Relaxed structures: I-42m Cu2HgGeS4(001) on P21/c Bi2O3(10-1)

2 cells of Cu2HgGeS4(001) on 1 of Bi2O3(10-1), with [110] along [101]; the film is strained by +3.8% and −3.5% in the plane and +0.0% along its normal. The learned potential PET-MAD placed the film on the substrate, for up to three pairs of terminations. DFT then relaxed up to 6 Å on each side of the interface, with the rest of the substrate held and the rest of the film rigid, and the same atoms of each slab alone.

The interface (28 Bi, 20 Cu, 10 Ge, 10 Hg, 42 O and 40 S atoms), relaxed in r2SCAN+rVV10:
150
Lattice="7.495 0 0 0 8.0576 0 0 0 60.48" pbc="T T F"
O 7.407 3.695 7.747
Bi 5.25 4.451 7.866
Bi 0.958 5.331 8.45
O 3.081 4.641 8.666
O 6.172 6.117 8.775
O 5.322 3.447 9.683
O 2.1 1.764 9.833
Bi 7.366 2.294 9.895
O 0.859 4.277 10.291
Bi 2.692 7.829 10.396
O 4.935 0.303 10.538
Bi 3.198 3.637 10.566
Bi 5.94 6.569 10.985
O 0.506 7.623 11.21
O 3.741 5.732 11.469
O 7.144 2.383 12.097
O 2.878 0.344 12.441
Bi 4.772 1.503 12.648
Bi 0.093 4.375 13.066
O 5.903 7.82 13.124
Bi 0.613 0.349 13.215
O 2.3 3.798 13.173
Bi 3.442 5.536 13.645
O 5.35 4.414 13.897
O 1.083 6.437 14.117
O 4.515 1.62 14.868
O 0.249 3.644 15.088
Bi 2.156 2.522 15.34
O 3.281 4.286 15.793
Bi 5.028 7.688 15.763
O 7.239 0.257 15.882
Bi 5.492 3.659 15.912
Bi 0.869 6.55 16.334
O 2.776 7.673 16.587
O 6.005 5.649 16.807
O 1.942 2.409 17.557
O 5.17 0.385 17.778
Bi 7.078 1.507 18.03
Bi 2.455 4.399 18.452
O 0.707 7.8 18.482
Bi 2.918 0.37 18.602
O 4.665 3.772 18.572
Bi 5.79 5.536 19.024
O 0.203 4.414 19.276
O 3.431 6.437 19.497
O 6.863 1.62 20.247
O 2.597 3.644 20.467
Bi 4.504 2.522 20.72
O 2.048 0.232 21.225
O 5.647 4.265 21.183
Bi 7.344 7.718 21.162
Bi 0.351 3.678 21.296
Bi 3.183 6.553 21.711
O 5.059 7.707 21.942
O 0.796 5.671 22.281
O 4.225 2.325 22.886
O 7.441 0.444 23.169
Bi 2.03 1.513 23.368
Bi 4.811 4.424 23.784
O 2.996 7.761 23.82
Bi 5.241 0.218 23.987
O 7.117 3.788 24.089
Bi 0.618 5.777 24.45
O 5.853 6.296 24.546
O 2.654 4.678 24.68
O 1.831 2.018 25.547
O 4.886 3.364 25.656
Bi 7.036 2.624 25.899
Bi 2.835 3.641 26.485
O 0.468 4.307 26.673
Cu 7.249 5.333 28.172
Cu 3.32 1.749 28.787
S 5.18 5.511 28.792
S 1.653 6.238 28.846
S 5.407 2.026 28.919
S 1.216 1.611 28.974
Hg 5.106 7.657 30.136
Hg 1.409 4.029 30.155
Ge 5.221 3.833 30.289
Ge 1.38 7.876 30.333
S 3.469 3.856 31.698
S 7.139 7.832 31.728
S 6.913 3.826 31.753
S 3.12 7.904 31.754
Cu 7.044 1.795 32.83
Cu 3.3 1.867 32.831
Cu 7.046 5.834 32.846
Cu 3.299 5.866 32.827
S 5.173 1.614 34.123
S 1.423 2.037 34.123
S 1.426 5.643 34.123
S 5.171 6.066 34.123
Hg 5.176 3.838 35.434
Hg 1.429 7.867 35.434
Ge 1.427 3.839 35.497
Ge 5.175 7.868 35.497
S 3.132 3.836 36.952
S 7.216 3.84 36.951
S 3.469 7.869 36.951
S 6.88 7.865 36.952
Cu 3.298 1.825 38.064
Cu 7.045 1.825 38.061
Cu 3.298 5.854 38.061
Cu 7.046 5.854 38.064
S 1.426 1.614 39.345
S 5.171 2.037 39.345
S 5.173 5.643 39.345
S 1.423 6.066 39.345
Hg 1.429 3.838 40.656
Ge 5.175 3.839 40.719
Ge 1.427 7.868 40.719
Hg 5.176 7.867 40.656
S 3.469 3.84 42.173
S 6.88 3.836 42.173
S 3.132 7.865 42.173
S 7.216 7.869 42.173
Cu 3.298 1.825 43.283
Cu 7.046 1.825 43.286
Cu 3.298 5.854 43.286
Cu 7.045 5.854 43.283
S 5.173 1.614 44.567
S 1.423 2.037 44.566
S 1.426 5.643 44.567
S 5.171 6.066 44.566
Ge 1.427 3.839 45.941
Hg 5.176 3.838 45.878
Hg 1.429 7.867 45.878
Ge 5.175 7.868 45.941
S 3.132 3.836 47.395
S 7.216 3.84 47.395
S 3.469 7.869 47.395
S 6.88 7.865 47.395
Cu 3.304 1.825 48.501
Cu 7.046 1.824 48.497
Cu 3.298 5.853 48.497
Cu 7.052 5.854 48.501
S 1.426 1.612 49.763
S 5.176 2.041 49.771
S 5.174 5.641 49.763
S 1.428 6.07 49.771
Hg 1.425 3.829 51.12
Hg 5.173 7.858 51.12
Ge 5.18 3.843 51.156
Ge 1.433 7.872 51.156
S 6.867 3.753 52.626
S 3.491 3.963 52.621
S 3.12 7.782 52.626
S 7.239 7.992 52.621
Cu 3.295 1.845 52.74
Cu 7.042 5.874 52.74

The strained slab of I-42m Cu2HgGeS4(001) alone (20 Cu, 10 Ge, 10 Hg and 40 S atoms), relaxed in r2SCAN+rVV10:
80
Lattice="7.495 0 0 0 8.0576 0 0 0 38.4" pbc="T T F"
Cu 3.293 1.835 7.193
Cu 7.041 5.864 7.193
S 1.215 1.531 7.324
S 5.376 2.115 7.325
S 4.962 5.559 7.324
S 1.629 6.144 7.324
Hg 1.435 3.836 8.568
Hg 5.183 7.865 8.568
Ge 5.177 3.838 8.778
Ge 1.43 7.867 8.778
S 3.444 3.833 10.196
S 6.915 3.847 10.191
S 3.168 7.876 10.191
S 7.192 7.862 10.196
Cu 3.304 1.823 11.294
Cu 7.051 1.827 11.289
Cu 3.303 5.856 11.289
Cu 7.051 5.852 11.294
S 5.179 1.613 12.581
S 1.429 2.036 12.58
S 1.432 5.642 12.581
S 5.176 6.065 12.58
Hg 5.182 3.837 13.892
Hg 1.435 7.866 13.892
Ge 1.433 3.838 13.954
Ge 5.181 7.867 13.954
S 3.138 3.835 15.409
S 7.222 3.839 15.409
S 3.474 7.868 15.409
S 6.885 7.864 15.409
Cu 3.304 1.824 16.521
Cu 7.051 1.825 16.519
Cu 3.304 5.853 16.519
Cu 7.052 5.853 16.521
S 1.432 1.613 17.803
S 5.176 2.036 17.802
S 5.179 5.642 17.803
S 1.429 6.065 17.802
Hg 1.435 3.837 19.114
Hg 5.182 7.866 19.114
Ge 5.181 3.838 19.176
Ge 1.433 7.867 19.176
S 3.474 3.839 20.631
S 6.885 3.835 20.631
S 3.138 7.864 20.631
S 7.222 7.868 20.631
Cu 3.304 1.825 21.741
Cu 7.052 1.824 21.743
Cu 3.304 5.853 21.743
Cu 7.051 5.853 21.741
S 5.179 1.613 23.025
S 1.429 2.036 23.024
S 1.432 5.642 23.025
S 5.176 6.065 23.024
Hg 5.182 3.837 24.336
Hg 1.435 7.866 24.336
Ge 1.433 3.838 24.398
Ge 5.181 7.867 24.398
S 3.138 3.835 25.853
S 7.222 3.839 25.853
S 3.474 7.868 25.853
S 6.885 7.864 25.853
Cu 3.31 1.824 26.959
Cu 7.052 1.823 26.954
Cu 3.304 5.852 26.954
Cu 7.057 5.853 26.959
S 1.432 1.611 28.221
S 5.182 2.04 28.228
S 5.179 5.64 28.221
S 1.434 6.069 28.228
Hg 1.431 3.828 29.578
Ge 5.186 3.842 29.613
Ge 1.438 7.871 29.613
Hg 5.179 7.857 29.578
S 6.873 3.752 31.083
S 3.497 3.962 31.078
S 3.126 7.781 31.083
S 7.245 7.991 31.078
Cu 3.3 1.845 31.197
Cu 7.048 5.873 31.197
